Relaxed structures: amorphous SiO2/HfO2 with an oxide layer of 50% Ac and 50% Nb

Each slab has the added oxide between SiO2 below and HfO2 above. Learned potentials melted, quenched and relaxed it. DFT then relaxed only its middle, for up to 12 steps.

A slab (Ac4Hf24Nb4O112Si24), relaxed in r2SCAN:
168
Lattice="10.5 0 0 0 10.5 0 0 0 30" pbc="T T F"
O 3.967 4.629 5.226
O 3.258 1.998 5.462
O 1.226 3.705 5.518
O 4.621 7.228 5.559
Si 2.859 3.557 5.821
O 6.643 5.344 5.889
Si 5.016 5.669 5.973
O 6.356 9.007 6.224
O 9.648 1.973 6.29
O 9.304 4.615 6.269
O 8.404 7.239 6.327
O 3.869 9.921 6.278
Si 10.417 3.417 6.5
Si 4.815 8.59 6.493
O 8.76 9.915 6.451
Si 3.644 0.997 6.708
Si 8.084 5.656 6.654
Si 7.81 8.662 6.856
Si 8.967 0.831 7.239
O 5.014 1.647 7.297
O 2.965 3.715 7.433
O 4.716 5.544 7.551
O 7.546 1.38 7.797
O 2.458 1.23 7.851
O 0.539 3.223 8.019
O 4.599 8.04 8.023
O 2.336 6.853 8.207
O 8.011 5.58 8.283
Si 6.07 1.26 8.444
Si 2.073 2.758 8.385
Si 3.93 6.607 8.449
O 9.85 0.458 8.533
O 7.625 8.585 8.489
O 5.637 10.237 8.812
O 10.43 6.488 9.007
O 0.984 8.976 9.098
Si 1.226 7.397 9.267
Si 9.037 5.827 9.508
Si 6.56 9.153 9.561
O 5.826 2.192 9.691
O 2.683 3.296 9.841
Si 0.183 10.261 9.759
O 4.056 5.731 9.863
O 9.308 4.337 10.045
O 5.695 8.025 10.338
O 1.053 1.002 10.413
Si 3.627 4.352 10.687
O 8.41 6.676 10.745
O 7.279 10.059 10.694
O 1.736 7.214 10.785
O 9.905 9.654 11.067
Si 6.085 2.489 11.236
O 7.679 2.704 11.353
O 4.932 3.634 11.463
Si 8.989 3.654 11.461
Si 0.968 1.755 11.902
O 10.371 2.971 11.867
O 2.795 5.029 11.918
Si 5.482 7.739 11.916
Si 2.468 6.629 12.073
Si 6.859 10.331 12.233
O 5.897 1.203 12.277
Si 8.015 6.274 12.297
O 3.957 7.365 12.31
O 6.396 6.499 12.382
O 2.374 2.145 12.51
O 8.467 4.743 12.527
O 5.906 9.101 12.711
Si 9.815 9.969 12.691
O 0.217 0.78 12.96
O 8.245 10.383 13.046
O 8.739 7.149 13.39
O 1.745 6.862 13.457
O 10.45 8.903 13.677
Ac 3.671 1.809 14.449
O 10.446 5.335 14.597
Nb 10.306 7.141 14.586
O 5.991 5.139 14.95
Ac 3.808 6.341 14.931
O 4.225 9.912 15
O 2.694 4.258 15.576
Ac 10.449 3.367 15.935
O 1.435 7.714 15.909
O 1.928 1.526 16.021
O 7.979 3.366 15.982
O 9.316 7.316 16.172
O 4.959 3.005 16.358
Nb 6.452 4.218 16.433
O 6.266 7.96 16.357
Nb 5.185 9.431 16.466
O 6.066 0.563 16.791
O 3.864 7.873 16.92
O 4.694 5.444 17.313
Hf 3.34 3.953 17.419
Nb 1.956 7.748 17.634
O 9.934 4.872 17.807
Hf 1.693 1.095 17.934
O 7.14 5.544 17.897
O 1.951 5.866 17.898
Hf 8.91 6.587 17.978
O 1.464 3.237 18.126
O 10.29 1.146 18.162
Hf 5.477 7.055 18.245
O 2.433 9.669 18.198
O 3.732 2.109 18.404
O 0.203 7.963 18.534
Hf 5.724 1.27 18.62
O 5.202 9.433 18.604
O 6.489 3.11 18.654
O 7.377 7.843 18.911
Hf 0.856 4.783 19.388
O 3.514 7.535 19.371
O 3.217 4.508 19.621
O 7.319 0.491 19.656
O 9.554 6.077 19.942
O 2.007 0.919 20.085
O 5.559 6.047 20.097
Hf 3.376 9.68 20.081
Hf 6.762 4.312 20.173
O 4.582 0.839 20.338
Hf 6.886 9.179 20.267
Ac 9.643 1.285 20.413
Hf 3.261 2.515 20.466
Hf 0.013 7.698 20.582
O 1.533 6.244 20.687
Hf 3.572 6.156 20.774
O 8.446 3.528 20.911
O 1.399 3.423 20.957
O 5.134 3.533 21.042
O 1.646 8.902 21.006
O 8.826 8.973 20.974
O 5.06 8.805 21.073
O 3.36 2.202 22.648
O 6.856 2.204 22.646
O 10.355 2.202 22.643
O 3.359 7.452 22.646
O 6.852 7.453 22.648
O 10.357 7.451 22.643
O 3.36 4.729 22.839
O 6.854 4.73 22.84
O 10.359 4.727 22.838
O 3.36 9.979 22.839
O 6.855 9.981 22.837
O 10.357 9.979 22.838
Hf 1.609 3.613 23.126
Hf 5.107 3.612 23.13
Hf 8.606 3.614 23.128
Hf 1.608 8.865 23.125
Hf 5.108 8.862 23.128
Hf 8.607 8.864 23.127
Hf 3.36 0.948 24.23
Hf 6.858 0.95 24.23
Hf 10.358 0.952 24.227
Hf 3.359 6.199 24.23
Hf 6.856 6.198 24.232
Hf 10.359 6.199 24.227
O 1.604 2.245 24.6
O 5.111 2.243 24.606
O 8.61 2.243 24.602
O 1.605 7.493 24.596
O 5.107 7.492 24.604
O 8.609 7.49 24.597
O 5.106 5.049 24.661
O 8.607 5.049 24.654
O 1.611 5.051 24.653
O 1.61 10.303 24.651
O 5.108 10.3 24.657
O 8.607 10.301 24.653

A slab (Ac4Hf24Nb4O112Si24), relaxed in r2SCAN:
168
Lattice="10.5 0 0 0 10.5 0 0 0 30" pbc="T T F"
O 2.502 4.258 5.126
O 5.231 5.897 5.348
O 10.445 3.09 5.545
Si 3.899 4.96 5.776
O 7.493 2.953 5.97
O 7.966 6.501 6.005
Si 1.437 3.488 6.139
O 4.702 3.563 6.104
Si 9.06 3.06 6.485
Si 6.396 6.218 6.492
O 0.376 6.528 6.518
O 3.147 6.063 6.748
O 2.119 2.193 6.803
Si 6.14 3.351 6.853
Si 9.309 6.097 6.888
O 9.16 4.525 7.13
O 5.918 7.503 7.348
O 6.425 4.864 7.43
Si 1.668 5.991 7.439
O 9.197 1.808 7.518
O 1.319 4.409 7.499
O 5.834 2.175 7.922
O 5.696 10.062 8.087
O 3.481 0.656 8.168
O 9.209 6.753 8.336
Si 2.323 1.757 8.356
Si 6.169 8.598 8.508
Si 5.029 0.92 8.587
O 7.749 8.847 8.699
O 0.892 1.212 8.877
O 1.892 6.64 8.918
Si 9.854 1.72 9.001
O 2.967 2.85 9.385
Si 8.768 7.835 9.457
O 9.993 3.171 9.819
O 5.342 8.092 9.785
O 8.99 0.753 9.93
O 4.947 1.205 10.165
O 9.72 8.82 10.328
Si 4.126 2.571 10.489
O 5.208 3.782 10.506
Si 2.092 6.224 10.474
O 8.073 6.876 10.561
O 3.697 6.228 10.774
O 1.414 4.792 10.852
Si 4.671 7.495 11.104
Si 8.989 10.113 11.099
Si 0.279 3.627 11.179
O 1.515 7.399 11.448
O 7.584 9.777 11.748
O 0.876 2.261 11.85
Si 6.157 3.695 11.831
O 1.803 10.178 11.803
O 3.481 2.325 11.94
O 7.311 4.838 11.922
Si 7.381 6.472 11.914
O 3.812 8.598 11.896
O 6.869 2.313 12.016
O 5.884 7.033 12.076
O 9.893 4.351 12.344
Si 2.22 8.675 12.284
O 9.868 0.194 12.392
Si 0.878 0.791 12.542
O 5.131 4.049 13.057
Si 3.883 2.964 13.36
O 8.102 6.689 13.36
Ac 6.86 0.65 13.627
O 1.893 8.35 13.799
Nb 8.677 4.407 13.892
O 1.405 0.915 14.093
O 2.809 3.935 14.055
O 8.456 2.669 14.344
O 4.603 1.956 14.397
Ac 1.545 6.058 14.368
O 4.984 6.574 14.66
Nb 6.667 6.944 14.884
O 6.851 8.839 14.885
O 9.946 4.819 15.1
O 7.178 5.028 15.111
Si 1.377 0.734 15.707
Ac 4.69 4.202 15.841
O 10.386 0.166 16.093
O 2.94 5.851 16.216
O 7.551 0.803 16.289
O 1.606 2.135 16.466
O 2.166 9.99 16.524
Ac 9.351 2.444 16.777
O 0.892 7.29 16.773
O 8.966 8.582 16.832
O 6.692 7.148 16.929
Hf 7.143 9.52 16.854
O 5.067 9.73 16.942
Nb 0.193 8.937 17.2
O 5.985 4.775 17.887
Nb 3.585 9.793 17.919
O 3.35 4.133 17.986
O 0.653 4.332 17.958
Hf 2.155 5.97 18.018
Si 6.693 6.183 18.225
O 3.107 7.976 18.422
O 3.336 1.149 18.481
Hf 1.921 2.727 18.547
O 0.298 1.479 18.747
O 7.195 9.475 18.835
O 8.443 3.302 18.904
O 0.289 9.023 19.045
O 8.084 6.034 19.058
O 5.604 2.507 19.451
O 0.628 6.318 19.462
O 5.78 6.66 19.53
Hf 4.699 4.368 19.559
Hf 9.853 4.647 19.702
O 4.223 9.74 19.796
O 3.339 5.938 19.882
O 0.87 3.395 20.319
O 3.336 3.138 20.363
Hf 3.968 7.795 20.439
Hf 4.066 1.256 20.532
Hf 7.38 2.509 20.493
O 8.68 0.914 20.59
Hf 0.219 1.548 20.742
Hf 0.264 7.755 20.703
Hf 7.359 9.853 20.678
O 2.058 0.868 20.931
O 6.039 0.804 21.148
O 6.242 4.461 21.066
Hf 7.306 6.306 21.076
O 9.27 6.103 21.184
O 2.166 8.352 21.221
O 9.079 3.465 21.303
O 5.936 8.343 21.296
O 9.056 8.769 21.264
O 0.475 2.188 22.875
O 3.972 2.188 22.875
O 7.474 2.19 22.874
O 0.476 7.438 22.877
O 3.974 7.438 22.878
O 7.477 7.439 22.877
O 0.481 4.715 23.072
O 3.979 4.714 23.071
O 7.48 4.716 23.069
O 0.479 9.964 23.071
O 3.978 9.963 23.071
O 7.479 9.965 23.068
Hf 2.229 3.599 23.361
Hf 5.729 3.601 23.359
Hf 9.229 3.601 23.359
Hf 2.228 8.85 23.363
Hf 5.728 8.851 23.36
Hf 9.228 8.851 23.361
Hf 0.479 0.936 24.459
Hf 3.979 0.937 24.459
Hf 7.48 0.937 24.458
Hf 0.481 6.186 24.462
Hf 3.981 6.184 24.462
Hf 7.481 6.186 24.461
O 2.225 2.229 24.834
O 5.726 2.231 24.83
O 9.226 2.231 24.831
O 2.226 7.479 24.837
O 5.727 7.48 24.833
O 9.229 7.481 24.834
O 2.232 5.038 24.886
O 5.732 5.039 24.885
O 9.23 5.039 24.885
O 2.23 10.288 24.885
O 5.731 10.289 24.884
O 9.229 10.289 24.885

A slab (Ac4Hf24Nb4O112Si24), relaxed in r2SCAN:
168
Lattice="10.5 0 0 0 10.5 0 0 0 30" pbc="T T F"
O 4.016 4.548 5.395
O 1.372 5.433 5.514
O 9.2 5.596 5.467
O 5.059 8.904 5.476
O 6.581 5.103 5.601
O 3.246 7.139 5.575
O 7.426 7.683 5.64
O 7.062 10.428 5.713
O 5.934 2.507 5.759
O 8.515 2.015 5.862
O 2.529 9.743 5.853
O 0.161 3.307 6.035
Si 2.9 5.617 5.982
Si 7.759 6.128 6.049
Si 5.436 4.038 6.066
Si 3.629 8.592 6.146
Si 6.535 8.962 6.142
O 0.315 0.647 6.165
Si 0.003 4.905 6.188
Si 7.073 1.446 6.293
Si 9.963 1.967 6.565
Si 1.467 10.311 6.938
O 2.956 5.472 7.608
O 5.168 4.098 7.682
O 7.894 6.068 7.66
O 0.84 8.974 7.656
O 10.377 5.223 7.787
O 3.792 8.636 7.782
O 6.391 8.9 7.781
O 7.075 1.338 7.911
O 2.117 0.875 8.012
O 5.305 6.587 8.141
O 9.82 1.981 8.185
Si 4.356 5.309 8.406
O 4.625 1.343 8.491
Si 5.158 8.145 8.524
Si 9.157 5.873 8.64
Si 10.456 8.743 9.009
O 9.383 9.96 9.018
Si 6.113 1.785 9.104
O 9.728 7.316 9.138
Si 3.149 1.251 9.164
Si 9.72 0.994 9.467
O 2.783 2.712 9.74
O 6.62 3.246 9.756
O 8.675 4.988 9.876
O 4.095 4.883 9.975
O 5.159 8.467 10.077
O 6.178 0.705 10.281
O 0.591 0.93 10.316
O 0.914 8.844 10.341
O 2.971 0.158 10.385
O 8.626 1.481 10.515
Si 7.483 4.278 10.728
Si 3.6 3.542 10.861
Si 1.501 10.25 10.984
O 6.59 5.431 11.428
O 4.715 2.486 11.531
Si 4.701 8.708 11.627
Si 5.615 1.096 11.74
O 3.188 8.316 11.832
O 8.276 3.54 11.943
Si 8.392 1.934 12.052
O 2.706 3.985 12.11
O 4.972 10.202 12.212
Ac 1.951 6.445 12.406
O 5.736 7.736 12.481
O 6.953 1.43 12.584
O 1.163 10.263 12.572
Si 5.93 6.106 12.777
O 9.56 1.357 12.983
O 4.502 5.395 13.041
Si 0.081 0.297 13.677
O 3.715 1.644 13.979
Nb 3.804 3.674 14.057
O 0.519 5.848 14.068
O 6.842 6.161 14.099
O 9.759 9.591 14.427
O 6.175 0.055 14.619
O 1.922 3.441 14.676
Ac 7.456 8.602 14.667
O 5.446 3.245 14.783
O 2.664 7.255 14.841
O 0.746 0.971 14.98
Nb 4.741 0.851 15.351
O 3.637 4.891 15.547
Hf 1.56 5.418 15.624
O 3.967 9.68 15.854
Ac 6.081 5.183 16.343
Hf 1.501 2.357 16.353
Nb 2.923 8.158 16.444
Hf 10.238 10.229 16.543
O 8.18 10.491 16.648
O 7.598 7.359 16.673
O 1.464 9.386 16.747
O 3.371 1.778 16.753
O 5.841 1.454 16.905
O 0.785 4.095 16.983
O 1.32 6.837 17.007
O 4.506 7.114 17.07
O 0.032 1.444 17.38
O 8.078 3.183 17.444
Nb 7.689 1.441 17.812
Hf 4.553 2.124 18.423
O 5.389 3.933 18.399
O 9.726 9.026 18.366
Hf 7.911 7.753 18.551
O 2.768 8.155 18.612
O 6.095 8.97 18.655
O 9.398 6.467 18.89
Hf 0.774 7.495 18.896
O 2.676 2.857 19.003
Hf 4.596 7.547 19.111
Ac 9.796 4.012 19.227
O 6.552 6.343 19.173
O 8.756 1.062 19.333
O 6.328 1.377 19.286
O 1.289 5.716 19.618
O 4.04 0.647 19.812
O 0.843 0.618 20.051
Hf 6.025 4.653 20.21
O 4.2 5.896 20.173
Hf 2.69 4.564 20.264
Hf 9.728 10.024 20.26
Hf 5.944 10.126 20.276
Hf 2.4 1.465 20.583
O 7.728 3.771 20.633
O 7.842 9.051 20.597
O 0.579 8.522 20.668
O 1.131 3.25 20.842
O 4.406 3.345 20.805
O 4.58 8.725 20.774
O 2.615 4.805 22.38
O 6.117 4.806 22.38
O 9.615 4.805 22.379
O 2.613 10.057 22.392
O 6.116 10.056 22.39
O 9.613 10.056 22.395
O 2.615 2.276 22.579
O 6.112 2.277 22.58
O 9.613 2.277 22.581
O 2.615 7.531 22.584
O 6.113 7.529 22.583
O 9.614 7.53 22.584
Hf 0.864 3.391 22.861
Hf 4.364 3.39 22.863
Hf 7.863 3.392 22.862
Hf 0.864 8.644 22.876
Hf 4.365 8.643 22.874
Hf 7.864 8.644 22.875
Hf 2.614 0.807 23.974
Hf 6.113 0.805 23.973
Hf 9.612 0.809 23.975
Hf 2.614 6.052 23.966
Hf 6.113 6.052 23.966
Hf 9.613 6.051 23.966
O 0.863 4.756 24.336
O 4.365 4.756 24.337
O 7.866 4.757 24.336
O 4.368 10.009 24.348
O 0.864 1.953 24.391
O 4.362 1.951 24.394
O 7.862 1.953 24.392
O 0.864 7.197 24.395
O 4.362 7.197 24.396
O 7.862 7.197 24.395
O 0.865 10.011 24.351
O 7.862 10.01 24.351

A slab (Ac4Hf24Nb4O112Si24), relaxed in r2SCAN:
168
Lattice="10.5 0 0 0 10.5 0 0 0 30" pbc="T T F"
O 6.726 3.791 5.226
O 4.233 2.712 5.296
O 1.91 1.123 5.685
O 9.252 4.657 5.722
Si 5.255 3.833 5.911
O 4.84 5.424 5.89
O 0.233 6.815 6.039
O 0.331 9.541 6.061
Si 3.357 1.663 6.212
Si 7.985 3.82 6.254
O 4.16 0.255 6.44
O 8.543 8.26 6.515
O 8.288 2.269 6.572
Si 10.364 5.351 6.678
Si 10.164 8.204 6.674
Si 1.011 0.326 6.787
O 1.026 4.237 6.82
O 6.202 9.382 6.914
O 4.175 7.852 7.046
Si 4.406 6.244 7.256
Si 4.647 9.438 7.293
O 10.489 1.35 7.492
O 2.946 2.609 7.493
O 5.408 3.419 7.508
O 7.623 4.59 7.644
O 3.037 5.492 7.646
Si 7.622 9.087 7.568
Si 8.918 1.454 7.811
Si 2.288 4.052 7.821
O 8.337 10.475 7.904
O 1.908 10.267 8.011
O 9.9 5.67 8.21
O 10.433 8.205 8.288
Si 6.268 4.406 8.497
O 5.475 5.844 8.464
O 4.267 9.809 8.834
O 7.386 8.302 8.953
O 8.599 2.178 9.208
Si 10.288 6.881 9.216
Si 2.792 10.129 9.339
O 1.972 4.058 9.443
O 6.592 3.809 9.931
O 1.129 6.486 10.008
O 2.452 0.975 10.179
Si 7.512 2.524 10.402
O 9.161 7.099 10.354
Si 7.932 8.146 10.45
O 2.731 8.982 10.505
Si 1.795 5.155 10.64
O 8.424 9.612 10.934
O 6.502 1.445 10.998
O 3.182 5.62 11.358
O 0.428 10.072 11.404
Si 1.568 0.701 11.517
O 6.825 7.608 11.481
O 8.435 3.035 11.647
O 0.838 2.048 11.863
O 0.889 4.576 11.874
Si 3.256 9.102 12.04
Si 9.478 9.9 12.114
O 4.875 9.182 12.367
O 2.725 0.092 12.56
Si 3.366 6.38 12.797
O 2.636 7.848 12.781
Si 5.941 7.917 12.797
O 9.112 0.749 12.915
Si 0.865 3.304 12.873
Ac 5.179 1.459 12.955
O 4.951 6.66 13.023
Si 8.686 2.305 13.058
O 9.459 8.645 13.111
O 9.917 3.22 13.695
O 4.61 3.593 13.806
O 2.04 2.999 13.887
O 7.395 2.294 14.03
O 2.672 5.662 14.019
O 6.797 8.273 14.111
Nb 9.031 7.926 14.847
Nb 3.33 4.116 15.007
O 8.635 6.178 15.099
O 5.723 0.51 15.256
O 0.317 7.916 15.397
Nb 7.103 1.607 16.034
O 3.206 9.141 16.019
O 8.998 1.593 16.077
Ac 9.499 4.156 16.186
O 1.445 4.286 16.185
O 4.284 5.343 16.222
O 8.451 8.959 16.305
O 3.939 2.832 16.352
O 6.873 3.353 16.631
Ac 5.89 8.81 16.573
Nb 1.634 8.53 16.708
O 0.599 10.307 16.718
O 1.893 6.856 17.428
O 7.211 0.402 17.48
Ac 3.062 0.923 17.511
Hf 9.362 0.089 17.62
Hf 5.189 4.187 17.57
Hf 1.861 4.928 18.025
O 10.235 5.08 18.344
O 4.574 9.533 18.418
O 6.502 5.412 18.459
O 1.857 9.272 18.548
O 1.794 2.865 18.606
O 5.044 2.426 18.686
O 9.598 1.644 18.922
O 3.801 5.082 18.924
O 9.708 9.222 19.163
O 6.796 8.644 19.573
O 1.561 5.519 20.045
O 3.094 0.874 20.076
Hf 4.912 8.94 20.206
Hf 10.027 5.414 20.271
O 8.303 3.989 20.384
Hf 6.822 5.429 20.37
Hf 1.324 8.975 20.381
Hf 4.709 2.086 20.542
Hf 1.663 2.205 20.457
O 8.4 6.664 20.508
O 3.073 7.852 20.56
Hf 8.411 8.834 20.61
Hf 8.957 2.051 20.708
Hf 3.378 5.632 20.794
O 8.231 0.281 20.993
O 3.145 3.452 21.011
O 5.357 6.871 21.004
O 0.196 7.437 21.044
O 5.401 0.223 21.092
O 0.572 0.386 21.057
O 0.133 3.498 21.086
O 5.631 3.877 21.096
O 1.766 1.991 22.698
O 7.016 1.994 22.697
O 1.764 5.482 22.699
O 7.015 5.484 22.699
O 1.762 8.982 22.695
O 7.012 8.987 22.694
O 4.488 1.984 22.898
O 9.737 1.986 22.892
O 4.486 5.482 22.898
O 9.736 5.484 22.895
O 4.484 8.98 22.892
O 9.735 8.986 22.886
Hf 0.35 0.235 23.177
Hf 5.598 0.232 23.179
Hf 0.352 3.735 23.181
Hf 5.603 3.734 23.185
Hf 0.349 7.234 23.178
Hf 5.598 7.232 23.181
Hf 3.014 1.981 24.285
Hf 8.264 1.984 24.281
Hf 3.012 5.479 24.286
Hf 8.264 5.484 24.284
Hf 3.011 8.978 24.282
Hf 8.263 8.984 24.277
O 1.716 0.236 24.651
O 4.156 0.226 24.704
O 6.967 0.238 24.651
O 9.408 0.232 24.702
O 1.719 3.734 24.659
O 4.162 3.73 24.711
O 6.97 3.737 24.66
O 9.412 3.733 24.705
O 1.715 7.231 24.654
O 4.157 7.231 24.709
O 6.968 7.239 24.652
O 9.408 7.237 24.703

A slab (Ac4Hf24Nb4O112Si24), relaxed in r2SCAN:
168
Lattice="10.5 0 0 0 10.5 0 0 0 30" pbc="T T F"
O 2.177 1.953 5.041
O 4.917 3.121 5.303
O 10.025 1.533 5.459
O 7.594 2.522 5.555
O 1.139 9.95 5.561
O 7.888 10.375 5.688
Si 1.027 1.058 5.819
Si 3.613 2.255 5.814
O 4.228 0.771 5.987
Si 8.544 1.323 6.103
Si 6.32 3.353 6.14
O 6.665 4.953 6.147
O 7.317 7.693 6.085
O 0.892 7.412 6.299
O 9.104 5.886 6.42
O 3.289 8.769 6.439
O 0.946 4.78 6.641
Si 1.653 8.799 6.608
Si 7.544 6.204 6.727
Si 7.343 9.203 6.688
Si 0.102 6.146 6.949
Si 4.272 9.977 6.957
O 3.107 3.1 7.114
O 5.803 9.532 7.08
O 1.308 1.248 7.424
O 6.145 2.661 7.618
Si 2.081 4.221 7.649
O 8.712 1.345 7.748
O 3.034 5.487 8.005
O 8.376 9.32 7.968
O 1.35 9.315 8.149
O 3.615 0.023 8.342
O 7.179 6.339 8.306
Si 2.012 0.276 8.536
O 10.498 6.438 8.529
Si 8.544 0.18 8.872
Si 5.429 3.011 9.045
O 5.116 4.573 9.029
O 1.514 3.794 9.176
Si 3.962 5.682 9.296
O 4.351 7.214 9.51
O 7.079 0.467 9.586
O 4.337 2.06 9.715
O 8.931 4.505 9.81
O 9.742 0.234 9.903
Si 9.87 5.88 9.902
Si 7.294 6.892 9.859
O 2.14 0.792 10.04
O 6.728 2.953 10.243
O 8.844 7.052 10.34
O 6.484 8.212 10.291
O 3.182 5.232 10.63
O 4.155 9.645 10.612
Si 1.778 4.462 10.674
Si 4.885 8.228 10.7
Si 7.654 4.284 10.8
O 6.749 5.616 10.758
Si 3.832 0.781 10.851
Si 6.763 1.286 10.92
O 0.553 5.509 10.933
O 5.377 1.018 11.625
Ac 0.444 1.008 11.848
O 7.948 1.315 11.955
O 1.886 3.454 11.965
O 2.978 0.953 12.233
O 4.706 7.615 12.187
O 8.107 3.96 12.269
O 9.261 9.915 13.081
O 2.977 5.364 13.412
Si 2.61 3.806 13.495
Nb 8.114 0.68 13.83
O 9.429 2.267 13.816
Si 8.397 3.531 13.819
Hf 4.289 6.751 13.916
O 1.192 10.125 13.889
O 3.918 2.956 14.044
O 6.493 10.458 14.193
O 9.816 7.477 14.34
Ac 3.694 0.286 14.435
O 7.076 2.816 14.457
O 1.436 3.456 14.543
O 8.954 4.878 14.463
O 2.921 7.91 14.813
Nb 10.355 9.266 14.785
O 5.321 5.313 14.899
Si 9.341 6.216 15.27
O 5.625 7.789 15.269
O 8.943 10.382 15.522
Hf 5.312 3.254 15.625
O 7.965 6.697 16.024
O 5.205 1.353 16.15
O 2.455 1.247 16.315
O 0.014 5.89 16.31
O 0.868 8.798 16.309
Hf 1.726 2.984 16.448
Nb 6.134 6.391 16.483
Nb 2.644 8.056 16.692
Ac 6.688 9.81 16.655
O 6.523 4.429 16.893
O 3.827 9.38 16.939
O 3.633 3.67 16.994
O 3.88 6.479 16.983
O 0.106 2.269 17.405
O 7.272 1.887 17.994
O 6.085 7.46 18.046
O 1.451 4.481 18.303
Hf 10.344 6.194 18.302
O 1.81 7.148 18.314
O 9.094 7.622 18.423
Hf 3.438 5.236 18.511
Ac 3.7 0.819 18.702
O 8.999 4.635 18.658
Hf 6.962 3.708 18.825
O 5.826 10.041 18.864
Hf 10.471 3.26 19.045
O 1.752 9.81 18.96
O 5.244 4.743 19.055
O 8.928 10.124 19.131
Hf 0.217 0.259 19.742
Hf 7.27 0.727 19.695
O 1.577 2.034 19.743
O 5.672 2.231 19.833
O 8.994 2.144 19.911
Hf 5.687 8.097 20.092
Hf 2.023 8.049 20.213
O 3.361 6.294 20.306
Hf 8.851 8.164 20.309
O 3.831 8.882 20.276
O 0.167 6.422 20.359
O 7.205 6.645 20.473
O 0.191 9.043 20.782
O 7.176 9.247 20.756
O 7.203 3.901 21.139
O 0.163 3.799 21.237
O 3.624 3.839 21.266
O 0.141 1.221 21.593
O 3.645 1.365 21.552
O 7.227 1.399 21.638
Hf 1.97 2.759 21.754
Hf 5.339 2.843 21.755
Hf 8.886 2.859 21.869
O 1.898 7.259 22.158
O 5.4 7.258 22.152
O 8.912 7.255 22.157
Hf 0.17 5.722 22.356
Hf 3.67 5.725 22.355
Hf 7.174 5.723 22.355
O 1.903 9.83 22.834
O 5.408 9.831 22.823
O 8.903 9.826 22.837
O 1.919 4.736 22.853
O 5.42 4.739 22.852
O 8.918 4.732 22.862
Hf 0.148 0.428 23.382
Hf 3.65 0.431 23.372
Hf 7.151 0.43 23.383
O 1.908 1.766 23.537
O 5.407 1.766 23.539
O 8.909 1.762 23.555
Hf 1.905 8.162 23.963
Hf 5.406 8.167 23.958
Hf 8.909 8.158 23.965
O 0.16 6.907 24.102
O 3.659 6.911 24.096
O 7.159 6.913 24.093
O 0.155 9.348 24.683
O 3.661 9.353 24.675
O 7.149 9.351 24.683
